Relaxed structures from a DFT study of an adlayer of Cp on Si-terminated tetragonal WSi2(112)

They can include metastable forms and reference structures, such as a clean host or a free molecule. Learned potentials proposed many of the starting structures, and made any amorphous part.

A slab (C20H20Si80W32), relaxed in rev-vdW-DF2 with the first 64 atoms held:
152
Lattice="12.8777 0 0 -0.055 12.8776 0 0 0 27.5" pbc="T T F"
Si 3.079 3.092 6
Si 9.518 3.092 6
Si 6.285 6.311 6
Si 12.723 6.311 6
Si 3.051 9.531 6
Si 9.49 9.531 6
Si 6.257 12.75 6
Si 12.696 12.75 6
Si 5.51 2.3 6.67
Si 11.949 2.3 6.67
Si 2.277 5.519 6.67
Si 8.715 5.519 6.67
Si 5.482 8.739 6.67
Si 11.921 8.739 6.67
Si 2.249 11.958 6.67
Si 8.688 11.958 6.67
W 1.479 1.485 7.322
W 7.918 1.485 7.322
W 4.685 4.705 7.322
W 11.123 4.705 7.322
W 1.451 7.924 7.322
W 7.89 7.924 7.322
W 4.657 11.144 7.322
W 11.096 11.144 7.322
Si 3.887 0.671 7.973
Si 10.326 0.671 7.973
Si 0.654 3.89 7.973
Si 7.093 3.89 7.973
Si 3.86 7.109 7.973
Si 10.299 7.109 7.973
Si 0.626 10.329 7.973
Si 7.065 10.329 7.973
Si 3.085 3.098 8.643
Si 9.524 3.098 8.643
Si 6.29 6.317 8.643
Si 12.729 6.317 8.643
Si 3.057 9.537 8.643
Si 9.496 9.537 8.643
Si 6.263 12.756 8.643
Si 12.702 12.756 8.643
W 5.493 2.283 9.294
W 11.932 2.283 9.294
W 2.26 5.503 9.294
W 8.699 5.503 9.294
W 5.465 8.722 9.294
W 11.904 8.722 9.294
W 2.232 11.941 9.294
W 8.671 11.941 9.294
Si 1.462 1.469 9.946
Si 7.901 1.469 9.946
Si 4.668 4.688 9.946
Si 11.107 4.688 9.946
Si 1.435 7.907 9.946
Si 7.874 7.907 9.946
Si 4.64 11.127 9.946
Si 11.079 11.127 9.946
Si 3.893 0.676 10.616
Si 10.332 0.676 10.616
Si 0.66 3.896 10.616
Si 7.099 3.896 10.616
Si 3.866 7.115 10.616
Si 10.304 7.115 10.616
Si 0.632 10.335 10.616
Si 7.071 10.335 10.616
W 6.285 6.312 11.228
W 12.724 6.312 11.227
W 6.258 12.751 11.227
W 12.696 12.751 11.228
W 3.091 3.104 11.269
W 9.53 3.105 11.269
W 3.064 9.544 11.269
W 9.503 9.543 11.269
Si 5.514 2.289 11.896
Si 11.952 2.289 11.896
Si 2.265 5.523 11.896
Si 8.704 5.524 11.896
Si 5.486 8.728 11.895
Si 11.925 8.728 11.896
Si 2.238 11.962 11.896
Si 8.677 11.962 11.896
Si 4.69 4.71 12.656
Si 11.129 4.71 12.655
Si 4.663 11.149 12.655
Si 11.101 11.149 12.656
Si 1.369 1.374 12.939
Si 7.807 1.373 12.941
Si 1.34 7.813 12.941
Si 7.78 7.814 12.939
W 3.934 0.688 13.146
W 10.372 0.688 13.146
W 0.671 3.937 13.146
W 7.11 3.938 13.146
W 3.907 7.127 13.146
W 10.346 7.127 13.146
W 0.644 10.376 13.146
W 7.083 10.376 13.146
Si 3.038 3.051 13.857
Si 9.477 3.051 13.856
Si 3.01 9.489 13.856
Si 9.45 9.49 13.857
Si 6.086 6.112 14.133
Si 12.525 6.112 14.133
Si 6.058 12.551 14.134
Si 12.497 12.551 14.133
Si 5.647 2.267 14.486
Si 12.084 2.268 14.485
Si 2.243 5.655 14.486
Si 8.683 5.656 14.486
Si 5.619 8.706 14.485
Si 12.059 8.705 14.486
Si 2.215 12.096 14.486
Si 8.653 12.095 14.486
C 12.876 -0.001 16.024
C 6.41 6.439 16.024
C 12.848 6.436 16.025
C 6.381 12.874 16.026
C 6.185 1.51 16.257
C 12.622 1.511 16.255
C 1.484 6.188 16.256
C 7.924 6.194 16.255
C 12.595 7.949 16.257
C 6.153 7.951 16.255
C 1.457 12.63 16.256
C 7.895 12.625 16.257
H 5.762 5.782 16.627
H 12.196 5.783 16.628
H 5.729 12.223 16.63
H 12.17 12.223 16.628
C 2.028 1.084 16.687
C 8.468 1.078 16.689
C 1.072 2.034 16.687
C 7.514 2.031 16.688
C 2.001 7.518 16.688
C 8.438 7.526 16.686
C 1.047 8.47 16.688
C 7.481 8.476 16.687
H 3.079 1.26 16.929
H 9.519 1.251 16.931
H 1.241 3.086 16.93
H 7.687 3.081 16.93
H 3.052 7.692 16.93
H 9.489 7.703 16.927
H 1.218 9.521 16.931
H 7.649 9.527 16.928
H 5.372 1.726 16.971
H 11.809 1.726 16.97
H 1.702 5.375 16.97
H 8.143 5.383 16.971
H 5.339 8.164 16.969
H 11.782 8.164 16.971
H 1.675 11.818 16.971
H 8.112 11.812 16.971

A slab (C20H20Si80W32), relaxed in rev-vdW-DF2 with the first 64 atoms held:
152
Lattice="12.8777 0 0 -0.055 12.8776 0 0 0 27.5" pbc="T T F"
Si 3.079 3.092 6
Si 9.518 3.092 6
Si 6.285 6.311 6
Si 12.723 6.311 6
Si 3.051 9.531 6
Si 9.49 9.531 6
Si 6.257 12.75 6
Si 12.696 12.75 6
Si 5.51 2.3 6.67
Si 11.949 2.3 6.67
Si 2.277 5.519 6.67
Si 8.715 5.519 6.67
Si 5.482 8.739 6.67
Si 11.921 8.739 6.67
Si 2.249 11.958 6.67
Si 8.688 11.958 6.67
W 1.479 1.485 7.322
W 7.918 1.485 7.322
W 4.685 4.705 7.322
W 11.123 4.705 7.322
W 1.451 7.924 7.322
W 7.89 7.924 7.322
W 4.657 11.144 7.322
W 11.096 11.144 7.322
Si 3.887 0.671 7.973
Si 10.326 0.671 7.973
Si 0.654 3.89 7.973
Si 7.093 3.89 7.973
Si 3.86 7.109 7.973
Si 10.299 7.109 7.973
Si 0.626 10.329 7.973
Si 7.065 10.329 7.973
Si 3.085 3.098 8.643
Si 9.524 3.098 8.643
Si 6.29 6.317 8.643
Si 12.729 6.317 8.643
Si 3.057 9.537 8.643
Si 9.496 9.537 8.643
Si 6.263 12.756 8.643
Si 12.702 12.756 8.643
W 5.493 2.283 9.294
W 11.932 2.283 9.294
W 2.26 5.503 9.294
W 8.699 5.503 9.294
W 5.465 8.722 9.294
W 11.904 8.722 9.294
W 2.232 11.941 9.294
W 8.671 11.941 9.294
Si 1.462 1.469 9.946
Si 7.901 1.469 9.946
Si 4.668 4.688 9.946
Si 11.107 4.688 9.946
Si 1.435 7.907 9.946
Si 7.874 7.907 9.946
Si 4.64 11.127 9.946
Si 11.079 11.127 9.946
Si 3.893 0.676 10.616
Si 10.332 0.676 10.616
Si 0.66 3.896 10.616
Si 7.099 3.896 10.616
Si 3.866 7.115 10.616
Si 10.304 7.115 10.616
Si 0.632 10.335 10.616
Si 7.071 10.335 10.616
W 12.717 6.306 11.223
W 12.69 12.745 11.223
W 3.094 3.106 11.256
W 9.518 3.101 11.274
W 6.291 6.309 11.254
W 3.067 9.545 11.256
W 9.491 9.54 11.274
W 6.264 12.748 11.254
Si 5.525 2.285 11.866
Si 11.962 2.284 11.892
Si 2.253 5.532 11.882
Si 8.712 5.527 11.885
Si 5.497 8.724 11.867
Si 11.934 8.723 11.892
Si 2.226 11.971 11.882
Si 8.685 11.966 11.885
Si 4.66 4.701 12.736
Si 11.132 4.707 12.661
Si 4.633 11.139 12.736
Si 11.104 11.146 12.661
Si 7.907 1.456 12.835
Si 7.88 7.895 12.834
Si 1.361 1.369 12.937
Si 1.333 7.808 12.937
W 10.376 0.69 13.144
W 0.673 3.932 13.149
W 10.349 7.129 13.144
W 0.646 10.371 13.149
W 3.916 0.693 13.167
W 7.121 3.922 13.177
W 3.888 7.132 13.167
W 7.094 10.361 13.177
Si 2.994 3.094 13.869
Si 9.538 3.064 13.877
Si 6.264 6.27 13.887
Si 2.966 9.533 13.869
Si 9.511 9.503 13.877
Si 6.236 12.709 13.887
Si 12.52 6.109 14.172
Si 12.492 12.547 14.171
Si 5.406 2.458 14.311
Si 5.378 8.898 14.311
Si 12.134 2.249 14.493
Si 8.855 5.497 14.49
Si 2.201 5.696 14.478
Si 12.107 8.687 14.493
Si 8.829 11.934 14.49
Si 2.173 12.135 14.478
C 12.846 6.426 16.067
C 12.819 12.865 16.066
C 12.619 1.501 16.286
C 1.489 6.194 16.275
C 12.592 7.94 16.286
C 1.462 12.633 16.275
H 7.718 1.254 16.426
H 7.689 7.696 16.423
C 8.629 5.617 16.469
C 8.604 12.054 16.47
C 7.599 0.194 16.648
C 7.569 6.636 16.645
C 2.027 1.085 16.716
C 1.063 2.028 16.73
H 12.219 5.776 16.697
C 1.999 7.524 16.717
C 1.036 8.467 16.73
H 12.191 12.215 16.697
H 9.644 5.872 16.809
H 9.62 12.308 16.808
H 3.078 1.268 16.952
H 11.786 1.723 16.975
H 1.226 3.079 16.98
H 8.54 3.408 16.986
C 8.021 4.365 16.953
H 1.726 5.372 16.972
H 3.05 7.707 16.952
H 11.758 8.162 16.975
H 1.199 9.517 16.98
H 8.518 9.844 16.986
C 7.998 10.8 16.954
H 1.699 11.811 16.971
C 6.434 6.007 17.095
C 6.41 12.442 17.098
H 5.498 0.038 17.27
C 6.715 4.603 17.282
H 5.468 6.482 17.266
C 6.691 11.038 17.284
H 5.991 3.858 17.614
H 5.969 10.293 17.617

A slab (C20H20Si80W32), relaxed in rev-vdW-DF2 with the first 64 atoms held:
152
Lattice="12.8777 0 0 -0.055 12.8776 0 0 0 27.5" pbc="T T F"
Si 3.079 3.092 6
Si 9.518 3.092 6
Si 6.285 6.311 6
Si 12.723 6.311 6
Si 3.051 9.531 6
Si 9.49 9.531 6
Si 6.257 12.75 6
Si 12.696 12.75 6
Si 5.51 2.3 6.67
Si 11.949 2.3 6.67
Si 2.277 5.519 6.67
Si 8.715 5.519 6.67
Si 5.482 8.739 6.67
Si 11.921 8.739 6.67
Si 2.249 11.958 6.67
Si 8.688 11.958 6.67
W 1.479 1.485 7.322
W 7.918 1.485 7.322
W 4.685 4.705 7.322
W 11.123 4.705 7.322
W 1.451 7.924 7.322
W 7.89 7.924 7.322
W 4.657 11.144 7.322
W 11.096 11.144 7.322
Si 3.887 0.671 7.973
Si 10.326 0.671 7.973
Si 0.654 3.89 7.973
Si 7.093 3.89 7.973
Si 3.86 7.109 7.973
Si 10.299 7.109 7.973
Si 0.626 10.329 7.973
Si 7.065 10.329 7.973
Si 3.085 3.098 8.643
Si 9.524 3.098 8.643
Si 6.29 6.317 8.643
Si 12.729 6.317 8.643
Si 3.057 9.537 8.643
Si 9.496 9.537 8.643
Si 6.263 12.756 8.643
Si 12.702 12.756 8.643
W 5.493 2.283 9.294
W 11.932 2.283 9.294
W 2.26 5.503 9.294
W 8.699 5.503 9.294
W 5.465 8.722 9.294
W 11.904 8.722 9.294
W 2.232 11.941 9.294
W 8.671 11.941 9.294
Si 1.462 1.469 9.946
Si 7.901 1.469 9.946
Si 4.668 4.688 9.946
Si 11.107 4.688 9.946
Si 1.435 7.907 9.946
Si 7.874 7.907 9.946
Si 4.64 11.127 9.946
Si 11.079 11.127 9.946
Si 3.893 0.676 10.616
Si 10.332 0.676 10.616
Si 0.66 3.896 10.616
Si 7.099 3.896 10.616
Si 3.866 7.115 10.616
Si 10.304 7.115 10.616
Si 0.632 10.335 10.616
Si 7.071 10.335 10.616
W 6.254 12.737 11.227
W 12.692 12.737 11.227
W 3.091 3.107 11.258
W 9.53 3.107 11.257
W 6.295 6.32 11.259
W 12.733 6.32 11.26
W 3.053 9.539 11.264
W 9.492 9.538 11.265
Si 5.518 2.285 11.888
Si 11.957 2.285 11.887
Si 2.272 5.521 11.881
Si 8.71 5.521 11.88
Si 5.494 8.738 11.875
Si 11.933 8.738 11.874
Si 2.235 11.967 11.887
Si 8.674 11.967 11.887
Si 4.645 11.15 12.681
Si 11.084 11.15 12.68
Si 4.671 4.682 12.769
Si 11.11 4.681 12.77
Si 1.445 7.898 12.806
Si 7.884 7.899 12.807
Si 1.361 1.372 12.932
Si 7.798 1.371 12.932
W 3.926 0.698 13.144
W 10.365 0.698 13.144
W 3.898 7.127 13.148
W 0.673 3.907 13.152
W 7.112 3.907 13.152
W 10.337 7.126 13.15
W 0.663 10.378 13.182
W 7.101 10.379 13.182
Si 3.052 3.041 13.867
Si 9.49 3.038 13.863
Si 6.268 6.261 13.876
Si 12.706 6.26 13.876
Si 3.017 9.542 13.873
Si 9.456 9.543 13.873
Si 6.06 12.577 14.142
Si 12.5 12.576 14.141
Si 5.449 8.841 14.334
Si 11.888 8.842 14.333
Si 5.665 2.253 14.495
Si 12.106 2.251 14.495
Si 2.39 5.507 14.485
Si 8.828 5.502 14.485
Si 2.193 12.194 14.501
Si 8.631 12.195 14.502
C 6.347 12.864 16.046
C 12.785 12.861 16.045
C 6.141 1.495 16.288
C 12.58 1.493 16.289
C 1.42 12.622 16.288
C 7.859 12.625 16.288
C 2.309 5.638 16.463
C 8.751 5.619 16.465
H 1.423 7.732 16.585
H 8.014 7.767 16.619
H 5.695 12.202 16.639
H 12.133 12.2 16.637
H 1.433 5.035 16.735
H 7.835 5.075 16.732
C 1.971 1.059 16.785
C 8.411 1.062 16.782
C 1.01 2.004 16.786
C 7.45 2.008 16.783
H 10.34 4.02 16.817
H 4.005 4.16 16.843
C 2.281 7.084 16.763
C 8.827 7.059 16.782
C 10.066 5.073 16.873
C 3.655 5.191 16.888
H 5.297 1.699 16.969
H 11.734 1.695 16.968
H 1.637 11.772 16.956
H 8.076 11.775 16.957
H 3.011 1.229 17.073
H 9.451 1.232 17.069
H 1.165 3.04 17.091
H 7.606 3.045 17.084
C 10.094 7.34 17.216
C 3.521 7.458 17.205
C 10.862 6.114 17.267
C 4.371 6.29 17.278
H 10.476 8.328 17.478
H 3.829 8.473 17.459
H 11.905 6.042 17.578
H 5.414 6.295 17.598

A slab (C20H20Si80W32), relaxed in rev-vdW-DF2 with the first 64 atoms held:
152
Lattice="12.8777 0 0 -0.055 12.8776 0 0 0 27.5" pbc="T T F"
Si 3.079 3.092 6
Si 9.518 3.092 6
Si 6.285 6.311 6
Si 12.723 6.311 6
Si 3.051 9.531 6
Si 9.49 9.531 6
Si 6.257 12.75 6
Si 12.696 12.75 6
Si 5.51 2.3 6.67
Si 11.949 2.3 6.67
Si 2.277 5.519 6.67
Si 8.715 5.519 6.67
Si 5.482 8.739 6.67
Si 11.921 8.739 6.67
Si 2.249 11.958 6.67
Si 8.688 11.958 6.67
W 1.479 1.485 7.322
W 7.918 1.485 7.322
W 4.685 4.705 7.322
W 11.123 4.705 7.322
W 1.451 7.924 7.322
W 7.89 7.924 7.322
W 4.657 11.144 7.322
W 11.096 11.144 7.322
Si 3.887 0.671 7.973
Si 10.326 0.671 7.973
Si 0.654 3.89 7.973
Si 7.093 3.89 7.973
Si 3.86 7.109 7.973
Si 10.299 7.109 7.973
Si 0.626 10.329 7.973
Si 7.065 10.329 7.973
Si 3.085 3.098 8.643
Si 9.524 3.098 8.643
Si 6.29 6.317 8.643
Si 12.729 6.317 8.643
Si 3.057 9.537 8.643
Si 9.496 9.537 8.643
Si 6.263 12.756 8.643
Si 12.702 12.756 8.643
W 5.493 2.283 9.294
W 11.932 2.283 9.294
W 2.26 5.503 9.294
W 8.699 5.503 9.294
W 5.465 8.722 9.294
W 11.904 8.722 9.294
W 2.232 11.941 9.294
W 8.671 11.941 9.294
Si 1.462 1.469 9.946
Si 7.901 1.469 9.946
Si 4.668 4.688 9.946
Si 11.107 4.688 9.946
Si 1.435 7.907 9.946
Si 7.874 7.907 9.946
Si 4.64 11.127 9.946
Si 11.079 11.127 9.946
Si 3.893 0.676 10.616
Si 10.332 0.676 10.616
Si 0.66 3.896 10.616
Si 7.099 3.896 10.616
Si 3.866 7.115 10.616
Si 10.304 7.115 10.616
Si 0.632 10.335 10.616
Si 7.071 10.335 10.616
W 12.717 6.306 11.223
W 12.69 12.745 11.223
W 3.094 3.106 11.256
W 9.518 3.101 11.274
W 6.291 6.309 11.255
W 3.067 9.545 11.256
W 9.491 9.54 11.274
W 6.264 12.748 11.255
Si 5.525 2.285 11.866
Si 11.962 2.284 11.892
Si 2.253 5.532 11.882
Si 8.712 5.527 11.885
Si 5.497 8.724 11.867
Si 11.935 8.723 11.892
Si 2.226 11.971 11.882
Si 8.685 11.966 11.885
Si 4.66 4.701 12.736
Si 11.132 4.707 12.661
Si 4.632 11.139 12.736
Si 11.104 11.146 12.661
Si 7.907 1.456 12.834
Si 7.88 7.895 12.834
Si 1.361 1.369 12.937
Si 1.333 7.808 12.937
W 10.376 0.69 13.144
W 0.673 3.932 13.149
W 10.349 7.129 13.144
W 0.646 10.371 13.149
W 3.916 0.693 13.167
W 7.121 3.923 13.177
W 3.888 7.132 13.167
W 7.093 10.361 13.177
Si 2.994 3.094 13.869
Si 9.538 3.064 13.877
Si 6.263 6.271 13.887
Si 2.966 9.533 13.869
Si 9.511 9.503 13.877
Si 6.237 12.709 13.887
Si 12.52 6.108 14.172
Si 12.492 12.548 14.172
Si 5.406 2.459 14.311
Si 5.378 8.898 14.311
Si 12.134 2.249 14.493
Si 8.857 5.495 14.489
Si 2.2 5.697 14.478
Si 12.107 8.687 14.493
Si 8.831 11.932 14.489
Si 2.172 12.136 14.478
C 12.846 6.426 16.067
C 12.818 12.866 16.067
C 12.617 1.501 16.286
C 1.489 6.195 16.275
C 12.591 7.94 16.286
C 1.461 12.634 16.275
H 7.746 1.264 16.416
H 7.709 7.702 16.416
C 8.632 5.617 16.468
C 8.606 12.053 16.468
C 7.614 0.207 16.643
C 7.581 6.645 16.642
C 2.025 1.087 16.717
C 1.061 2.029 16.731
H 12.218 5.776 16.698
C 1.998 7.525 16.717
C 1.034 8.468 16.73
H 12.19 12.215 16.698
H 9.649 5.862 16.808
H 9.624 12.294 16.807
H 3.076 1.271 16.953
H 11.783 1.723 16.974
H 1.223 3.08 16.981
H 8.523 3.409 16.989
C 8.012 4.37 16.954
H 1.727 5.373 16.972
H 3.049 7.709 16.952
H 11.757 8.162 16.974
H 1.197 9.518 16.98
H 8.491 9.845 16.989
C 7.983 10.808 16.954
H 1.699 11.812 16.972
C 6.44 6.026 17.092
C 6.416 12.47 17.093
H 5.51 0.078 17.262
C 6.708 4.62 17.282
H 5.477 6.51 17.261
C 6.679 11.063 17.282
H 5.977 3.883 17.614
H 5.947 10.328 17.615

A slab (C25H25Si80W32), relaxed in rev-vdW-DF2 with the first 64 atoms held:
162
Lattice="12.8777 0 0 -0.055 12.8776 0 0 0 27.5" pbc="T T F"
Si 3.079 3.092 6
Si 9.518 3.092 6
Si 6.285 6.311 6
Si 12.723 6.311 6
Si 3.051 9.531 6
Si 9.49 9.531 6
Si 6.257 12.75 6
Si 12.696 12.75 6
Si 5.51 2.3 6.67
Si 11.949 2.3 6.67
Si 2.277 5.519 6.67
Si 8.715 5.519 6.67
Si 5.482 8.739 6.67
Si 11.921 8.739 6.67
Si 2.249 11.958 6.67
Si 8.688 11.958 6.67
W 1.479 1.485 7.322
W 7.918 1.485 7.322
W 4.685 4.705 7.322
W 11.123 4.705 7.322
W 1.451 7.924 7.322
W 7.89 7.924 7.322
W 4.657 11.144 7.322
W 11.096 11.144 7.322
Si 3.887 0.671 7.973
Si 10.326 0.671 7.973
Si 0.654 3.89 7.973
Si 7.093 3.89 7.973
Si 3.86 7.109 7.973
Si 10.299 7.109 7.973
Si 0.626 10.329 7.973
Si 7.065 10.329 7.973
Si 3.085 3.098 8.643
Si 9.524 3.098 8.643
Si 6.29 6.317 8.643
Si 12.729 6.317 8.643
Si 3.057 9.537 8.643
Si 9.496 9.537 8.643
Si 6.263 12.756 8.643
Si 12.702 12.756 8.643
W 5.493 2.283 9.294
W 11.932 2.283 9.294
W 2.26 5.503 9.294
W 8.699 5.503 9.294
W 5.465 8.722 9.294
W 11.904 8.722 9.294
W 2.232 11.941 9.294
W 8.671 11.941 9.294
Si 1.462 1.469 9.946
Si 7.901 1.469 9.946
Si 4.668 4.688 9.946
Si 11.107 4.688 9.946
Si 1.435 7.907 9.946
Si 7.874 7.907 9.946
Si 4.64 11.127 9.946
Si 11.079 11.127 9.946
Si 3.893 0.676 10.616
Si 10.332 0.676 10.616
Si 0.66 3.896 10.616
Si 7.099 3.896 10.616
Si 3.866 7.115 10.616
Si 10.304 7.115 10.616
Si 0.632 10.335 10.616
Si 7.071 10.335 10.616
W 9.501 3.087 11.219
W 3.085 3.099 11.26
W 6.29 6.309 11.262
W 12.743 6.324 11.257
W 3.058 9.54 11.267
W 9.502 9.542 11.283
W 6.262 12.765 11.269
W 12.7 12.752 11.267
Si 5.506 2.308 11.868
Si 11.932 2.31 11.891
Si 2.275 5.514 11.887
Si 8.72 5.498 11.885
Si 5.474 8.748 11.902
Si 11.915 8.737 11.897
Si 2.256 11.953 11.886
Si 8.689 11.958 11.9
Si 7.921 1.489 12.657
Si 7.866 7.888 12.67
Si 11.079 11.118 12.742
Si 1.448 1.47 12.772
Si 4.657 4.697 12.773
Si 1.438 7.904 12.756
Si 10.992 4.577 12.946
Si 4.637 11.126 12.855
W 10.348 0.723 13.144
W 0.666 3.907 13.147
W 3.872 7.133 13.143
W 10.319 7.134 13.138
W 7.114 10.35 13.145
W 3.901 0.711 13.153
W 7.134 3.928 13.181
W 0.657 10.345 13.151
Si 3.019 3.081 13.872
Si 6.263 6.281 13.868
Si 12.686 6.27 13.862
Si 3.025 9.483 13.891
Si 6.269 12.711 13.88
Si 12.629 12.734 13.882
Si 9.287 9.299 14.029
Si 9.326 2.898 14.156
Si 5.589 2.298 14.322
Si 11.87 2.51 14.512
Si 8.931 5.463 14.503
Si 2.318 5.589 14.506
Si 5.683 8.669 14.522
Si 11.981 8.781 14.479
Si 8.815 11.977 14.487
Si 2.158 12.144 14.489
C 9.72 9.695 15.88
C 9.58 3.18 16.061
C 11.202 9.401 16.197
C 9.435 11.177 16.198
C 11.09 2.943 16.317
C 9.322 4.691 16.299
C 2.19 5.319 16.445
H 4.776 7.54 16.444
H 9.025 9.015 16.395
H 1.537 4.433 16.456
C 5.473 8.392 16.455
C 2.303 12.241 16.469
H 8.923 2.524 16.654
C 11.712 10.724 16.666
C 10.761 11.681 16.665
H 4.575 12.197 16.653
H 0.361 0.417 16.805
H 4.193 4.297 16.832
C 10.614 5.197 16.84
H 2.045 11.231 16.823
C 3.653 12.754 16.801
C 1.446 0.472 16.852
C 11.57 4.247 16.854
H 8.447 4.894 16.939
H 0.667 6.957 16.899
H 7.414 7.283 16.897
H 11.339 8.6 16.945
H 3.992 10.047 16.888
H 8.625 11.316 16.937
H 11.302 2.084 16.976
H 12.747 10.878 16.975
H 10.92 12.718 16.966
C 3.515 5.113 17.081
C 1.646 6.529 17.111
C 6.773 8.137 17.116
C 4.963 9.613 17.106
C 3.595 1.167 17.233
H 12.588 4.411 17.203
H 10.763 6.233 17.15
C 2.196 1.538 17.263
H 4.422 1.822 17.511
H 1.813 2.503 17.594
C 3.728 6.114 17.982
C 2.575 6.998 17.992
C 7.014 9.143 18.008
C 5.895 10.065 17.996
H 4.621 6.252 18.591
H 2.482 7.89 18.612
H 7.9 9.247 18.635
H 5.813 10.96 18.614

A slab (C25H25Si80W32), relaxed in rev-vdW-DF2 with the first 64 atoms held:
162
Lattice="12.8777 0 0 -0.055 12.8776 0 0 0 27.5" pbc="T T F"
Si 3.079 3.092 6
Si 9.518 3.092 6
Si 6.285 6.311 6
Si 12.723 6.311 6
Si 3.051 9.531 6
Si 9.49 9.531 6
Si 6.257 12.75 6
Si 12.696 12.75 6
Si 5.51 2.3 6.67
Si 11.949 2.3 6.67
Si 2.277 5.519 6.67
Si 8.715 5.519 6.67
Si 5.482 8.739 6.67
Si 11.921 8.739 6.67
Si 2.249 11.958 6.67
Si 8.688 11.958 6.67
W 1.479 1.485 7.322
W 7.918 1.485 7.322
W 4.685 4.705 7.322
W 11.123 4.705 7.322
W 1.451 7.924 7.322
W 7.89 7.924 7.322
W 4.657 11.144 7.322
W 11.096 11.144 7.322
Si 3.887 0.671 7.973
Si 10.326 0.671 7.973
Si 0.654 3.89 7.973
Si 7.093 3.89 7.973
Si 3.86 7.109 7.973
Si 10.299 7.109 7.973
Si 0.626 10.329 7.973
Si 7.065 10.329 7.973
Si 3.085 3.098 8.643
Si 9.524 3.098 8.643
Si 6.29 6.317 8.643
Si 12.729 6.317 8.643
Si 3.057 9.537 8.643
Si 9.496 9.537 8.643
Si 6.263 12.756 8.643
Si 12.702 12.756 8.643
W 5.493 2.283 9.294
W 11.932 2.283 9.294
W 2.26 5.503 9.294
W 8.699 5.503 9.294
W 5.465 8.722 9.294
W 11.904 8.722 9.294
W 2.232 11.941 9.294
W 8.671 11.941 9.294
Si 1.462 1.469 9.946
Si 7.901 1.469 9.946
Si 4.668 4.688 9.946
Si 11.107 4.688 9.946
Si 1.435 7.907 9.946
Si 7.874 7.907 9.946
Si 4.64 11.127 9.946
Si 11.079 11.127 9.946
Si 3.893 0.676 10.616
Si 10.332 0.676 10.616
Si 0.66 3.896 10.616
Si 7.099 3.896 10.616
Si 3.866 7.115 10.616
Si 10.304 7.115 10.616
Si 0.632 10.335 10.616
Si 7.071 10.335 10.616
W 9.483 9.525 11.223
W 12.707 12.762 11.246
W 3.077 3.102 11.263
W 9.512 3.095 11.252
W 6.295 6.31 11.274
W 12.729 6.311 11.271
W 3.058 9.539 11.259
W 6.268 12.761 11.267
Si 5.503 2.314 11.866
Si 11.941 2.305 11.866
Si 2.284 5.51 11.891
Si 8.716 5.517 11.881
Si 5.478 8.749 11.896
Si 11.898 8.75 11.886
Si 8.699 11.939 11.883
Si 2.251 11.95 11.873
Si 7.912 1.463 12.748
Si 1.426 7.91 12.746
Si 7.897 7.93 12.662
Si 1.467 1.458 12.762
Si 4.651 4.699 12.818
Si 11.092 4.688 12.786
Si 4.643 11.121 12.826
Si 10.97 11.01 12.933
W 3.907 0.694 13.149
W 3.872 7.144 13.145
W 10.319 7.149 13.149
W 0.648 10.342 13.148
W 10.355 0.703 13.166
W 0.673 3.915 13.18
W 7.125 3.923 13.181
W 7.113 10.35 13.153
Si 12.676 12.674 13.838
Si 3.034 3.08 13.891
Si 9.488 3.072 13.874
Si 6.266 6.307 13.871
Si 12.664 6.322 13.89
Si 3.015 9.495 13.865
Si 6.266 12.697 13.888
Si 9.3 9.32 14.174
Si 5.577 2.274 14.319
Si 12.044 2.261 14.322
Si 8.783 5.574 14.497
Si 2.137 5.791 14.507
Si 5.63 8.714 14.519
Si 11.879 8.909 14.496
Si 8.907 11.868 14.485
Si 2.286 12.01 14.481
C 9.63 9.639 16.061
C 11.136 9.375 16.286
C 9.403 11.155 16.28
H 11.007 4.694 16.444
C 8.803 5.276 16.467
C 2.135 5.7 16.47
C 5.376 8.777 16.476
H 4.337 9.151 16.518
C 2.331 12.044 16.466
C 9.978 4.39 16.627
H 0.579 0.538 16.716
H 3.093 5.188 16.678
H 8.974 9.01 16.677
H 4.544 11.61 16.741
C 10.73 11.655 16.74
C 1.656 0.41 16.809
C 7.654 4.438 16.849
H 4.995 6.558 16.836
H 2.763 7.875 16.763
C 11.665 10.684 16.76
H 1.903 11.078 16.768
C 3.732 12.325 16.839
H 0.684 3.987 16.851
H 6.622 4.781 16.854
H 8.86 6.3 16.865
C 9.533 3.14 16.989
C 0.93 5.034 17.019
C 2.03 7.1 16.963
H 11.346 8.522 16.951
H 6.448 10.718 17.006
H 12.706 10.834 17.049
H 8.577 11.387 16.973
H 10.912 12.7 17.001
H 10.157 2.259 17.134
C 8.097 3.172 17.125
C 5.555 7.447 17.119
C 3.88 0.75 17.243
C 2.563 1.348 17.22
C 6.314 9.659 17.217
H 7.474 2.313 17.378
H 4.795 1.265 17.537
H 2.337 2.376 17.503
C 0.188 5.955 17.701
C 0.871 7.235 17.665
C 6.506 7.548 18.088
H 0.512 8.151 18.134
H 12.114 5.771 18.198
C 6.97 8.924 18.155
H 6.866 6.735 18.719
H 7.727 9.294 18.847
